Relaxed surfaces of Ag2SnTe3 (Cc)

Miller indices refer to the conventional cell with roughly a = 7.8 Å, b = 13.6 Å, c = 7.8 Å, beta = 109.5°. A slab's termination, or an adsorbate's site, needn't be the most stable one. Unless it was free, the lattice is the bulk crystal's, which may come from another functional.

A (110) slab (16 Ag, 8 Sn and 24 Te atoms), relaxed in r2SCAN with the first 16 atoms held:
48
Lattice="7.9161 0 0 -2.4836 15.5557 0 0 0 27.4829" pbc="T T F"
Ag 4.188 0.716 11.688
Ag 2.946 8.494 11.688
Te 5.61 7.712 11.998
Te 4.368 15.49 11.998
Ag 5.686 5.011 12.606
Ag 4.444 12.789 12.606
Te 0.355 4.149 13.115
Te -0.887 11.927 13.115
Ag 0.465 1.453 13.741
Ag -0.777 9.231 13.741
Te 3.002 0.441 14.178
Te 1.761 8.219 14.178
Ag 1.779 5.584 15.044
Ag 0.537 13.362 15.044
Te 4.414 4.635 15.179
Te 3.172 12.413 15.179
Te 4.819 14.344 7.286
Te 5.624 6.586 7.497
Ag 2.403 14.444 8.287
Te 0.381 2.873 8.635
Te -0.901 10.514 8.648
Ag 5.925 4.319 8.934
Ag 4.649 12.102 8.875
Sn 0.159 0.208 9.537
Sn -1.044 7.768 9.547
Te 1.717 6.989 9.649
Te 0.339 14.676 9.914
Sn 1.665 4.372 10.701
Sn 0.377 11.924 10.689
Te 3.028 11.158 10.844
Te 4.24 3.374 10.87
Te 6.901 1.013 16.101
Sn 4.189 1.964 16.145
Te 5.631 8.639 16.115
Sn 3.015 9.695 16.102
Sn 4.498 13.948 17.207
Te 0.366 5.226 17.436
Sn 5.629 6.028 17.383
Ag -0.693 10.331 17.458
Te -0.811 13.035 17.495
Ag 0.699 2.511 17.567
Te 1.661 9.441 18.524
Te 3.119 1.971 18.649
Ag 0.951 14.79 18.618
Ag 2.23 6.658 18.761
Ag 2.455 11.831 19.274
Te 3.422 14.214 19.723
Te 4.586 6.022 19.83

A (010) slab (8 Ag, 4 Sn and 12 Te atoms), relaxed in r2SCAN:
24
Lattice="7.8444 0 0 -2.5063 7.467 0 0 0 25.8971" pbc="T T F"
Te 5.223 7.463 6.898
Te 2.689 3.57 7.06
Sn 0.361 2.464 7.91
Ag 3.028 6.139 7.974
Ag -1.32 6.828 9.249
Ag 3.995 2.972 9.465
Te -1.256 3.958 9.508
Te 3.852 0.153 9.588
Ag -0.176 2.693 11.751
Te 2.51 3.843 11.752
Sn 2.667 6.716 11.824
Te 5.342 7.387 11.757
Te 3.763 0.109 14.145
Sn 3.92 2.983 14.073
Te 6.595 3.654 14.14
Ag -1.429 6.427 14.147
Te 2.599 3.886 16.31
Te -0.003 0.224 16.389
Ag 2.742 6.705 16.432
Ag -0.067 3.095 16.648
Ag 4.282 2.405 17.923
Sn -0.892 6.197 17.987
Te 1.436 7.304 18.837
Te 6.476 3.729 18.999

A (110) slab (8 Ag, 4 Sn and 12 Te atoms), relaxed in r2SCAN with the first 10 atoms held:
24
Lattice="7.8764 0 0 1.2481 7.8171 0 0 0 27.0468" pbc="T T F"
Ag 7.829 4.248 11.252
Te 1.145 6.756 11.562
Ag 3.824 6.405 12.169
Te 3.835 1.005 12.679
Ag 6.515 0.688 13.305
Te 7.914 3.034 13.741
Ag 2.643 2.637 14.608
Te 3.995 5.089 14.743
Sn 6.652 4.523 15.684
Te 7.933 7.073 15.815
Te 2.256 6.541 7.175
Te 5.201 0.85 8.259
Ag 4.596 6.62 8.537
Sn 7.878 0.254 9.124
Te 1.27 2.825 9.235
Sn 3.866 2.339 10.239
Te 5.216 4.746 10.474
Sn 2.693 6.628 16.819
Te 2.702 1.292 17.063
Ag 5.371 1.061 17.298
Te 6.706 3.241 18.197
Ag 1.673 3.358 18.462
Ag 4.5 4.427 18.989
Te 2.315 5.794 19.451

A (001) slab (8 Ag, 4 Sn and 12 Te atoms), relaxed in r2SCAN with the first 12 atoms held:
24
Lattice="7.8444 0 0 -3.9222 6.8761 0 0 0 26.6941" pbc="T T F"
Ag -2.768 5.682 10.933
Sn 5.287 1.178 11.149
Ag 1.341 3.527 11.066
Te 0.089 1.174 11.904
Te 3.937 3.411 12.027
Te -0.083 5.749 12.015
Ag -0.099 1.194 14.667
Ag 4.01 3.349 14.8
Sn 0.112 5.699 14.883
Te 2.758 5.702 15.637
Te 2.586 1.128 15.748
Te -1.238 3.465 15.761
Sn 2.496 5.777 6.852
Ag 2.422 1.233 8.043
Ag -1.4 3.484 8.039
Te -2.817 5.77 8.161
Te 5.144 1.108 8.339
Te 1.274 3.647 8.291
Ag 2.724 5.663 18.455
Sn 2.737 1.057 18.625
Ag -1.191 3.422 18.576
Te 5.393 1.088 19.402
Te 1.459 3.374 19.435
Te -2.538 5.671 19.486

A (20-1) slab (12 Ag, 6 Sn and 18 Te atoms), relaxed in r2SCAN with the first 16 atoms held:
36
Lattice="10.249 0 0 -1.0224 10.1979 0 0 0 27.3776" pbc="T T F"
Te 7.499 0.967 11.054
Te 0.318 4.312 11.147
Te 3.351 7.825 11.243
Ag 1.202 6.575 12.471
Sn 8.616 3.066 12.637
Ag 4.492 9.965 12.629
Te 6.466 4.944 12.98
Te 3.443 1.558 13.074
Te -0.772 8.387 13.17
Ag 1.28 0.452 14.397
Sn 4.488 3.624 14.564
Ag 7.461 7.038 14.556
Te 2.406 5.576 14.907
Te 5.473 8.921 15.001
Te 9.529 2.235 15.097
Ag 7.38 0.986 16.324
Te 1.787 6.003 7.804
Sn 2.685 8.718 8.66
Te 3.664 4.333 8.957
Te 1.374 0.246 9.161
Ag -0.541 6.078 9.243
Te 7.357 7.34 9.165
Ag 5.294 5.973 10.516
Ag 2.374 2.462 10.634
Sn 8.577 9.286 10.703
Sn 3.403 7.76 16.475
Ag 0.679 4.223 16.624
Te 8.831 6.219 16.929
Te 1.362 9.701 16.917
Te 5.507 2.899 17.047
Sn 8.763 9.008 16.961
Ag 6.258 5.593 17.559
Ag 2.956 2.186 17.723
Ag 2.5 4.803 18.842
Te 4.235 6.845 18.921
Te 0.678 2.836 18.983
